Relaxed point defects in Ti2GaC (P63/mmc)

Each is one defect in a periodic cell, named by the atoms that it adds and removes. Nearby atoms may have rearranged, and its site needn't be the most stable one. Unless it was free, the lattice is the bulk crystal's, which may come from another functional.

Ge in place of one C atom (C23Ga24GeTi48), relaxed in PBEsol:
96
Lattice="-9.1332 -5.273 0 9.1332 -5.273 0 0 0 13.2951" pbc="T T T"
C -4.564 -7.908 0.001
C -1.535 -7.88 0.001
C 1.541 -7.881 0.001
Ge -9.13 -5.271 0.001
C -6.054 -5.271 0.001
C -3.041 -5.271 0.001
C 0.003 -5.271 0.001
C 3.047 -5.271 0.001
C 6.06 -5.271 0.001
C -1.535 -2.663 0.001
C 1.541 -2.662 0.001
C -4.564 -2.635 0.001
Ti -6.081 -7.032 1.136
Ti -3.059 -7.013 1.141
Ti 0.003 -7.024 1.136
Ti 3.064 -7.013 1.141
Ti -4.542 -4.386 1.141
Ti -1.524 -4.415 1.141
Ti 1.53 -4.415 1.141
Ti 4.547 -4.386 1.141
Ti -3.046 -1.759 1.136
Ti -1.701 -9.561 1.249
Ti -7.426 -4.288 1.249
Ti 0.003 -1.966 1.249
Ga 0.003 -8.772 3.335
Ga -7.595 -6.158 3.335
Ga -1.522 -6.169 3.327
Ga 1.527 -6.17 3.327
Ga -4.58 -6.139 3.327
Ga 4.584 -6.139 3.327
Ga -3.024 -3.507 3.327
Ga 3.03 -3.507 3.327
Ga -1.533 -0.885 3.336
Ga -3.125 -8.739 3.368
Ga 0.003 -3.61 3.368
Ga -6.002 -3.466 3.368
Ti -1.52 -9.666 5.504
Ti -6.086 -7.03 5.517
Ti -3.042 -7.026 5.516
Ti 0.002 -7.029 5.517
Ti 3.047 -7.026 5.516
Ti -7.608 -4.393 5.504
Ti -4.561 -4.394 5.516
Ti -1.523 -4.395 5.516
Ti 1.528 -4.395 5.516
Ti 4.566 -4.394 5.516
Ti -3.043 -1.757 5.517
Ti 0.002 -1.756 5.504
C -4.564 -7.908 6.648
C -1.519 -7.91 6.649
C 1.523 -7.91 6.649
C -9.131 -5.272 6.649
C -6.089 -5.272 6.649
C -3.042 -5.272 6.648
C 0.002 -5.272 6.648
C 3.047 -5.272 6.648
C 6.094 -5.272 6.649
C -4.564 -2.635 6.649
C -1.519 -2.633 6.649
C 1.523 -2.633 6.649
Ti -3.043 -8.787 7.781
Ti 0.002 -8.787 7.794
Ti -7.608 -6.151 7.794
Ti -4.56 -6.149 7.781
Ti -1.523 -6.148 7.781
Ti 1.528 -6.148 7.781
Ti 4.565 -6.149 7.781
Ti -6.086 -3.514 7.781
Ti -3.042 -3.518 7.781
Ti 0.002 -3.515 7.781
Ti 3.047 -3.518 7.781
Ti -1.52 -0.877 7.794
Ga -6.002 -7.078 9.929
Ga 0.003 -6.932 9.929
Ga -3.125 -1.804 9.929
Ga -1.533 -9.658 9.961
Ga -3.024 -7.037 9.97
Ga 3.029 -7.037 9.97
Ga -7.596 -4.386 9.962
Ga -4.579 -4.404 9.97
Ga -1.523 -4.375 9.97
Ga 1.528 -4.373 9.97
Ga 4.583 -4.405 9.97
Ga 0.003 -1.772 9.961
Ti 0.003 -8.577 12.048
Ti -7.427 -6.255 12.048
Ti -1.701 -0.982 12.047
Ti -3.046 -8.784 12.16
Ti -4.541 -6.157 12.156
Ti 4.547 -6.157 12.156
Ti -1.525 -6.128 12.156
Ti 1.531 -6.128 12.156
Ti -6.081 -3.511 12.16
Ti -3.059 -3.53 12.156
Ti 0.003 -3.519 12.16
Ti 3.064 -3.53 12.156
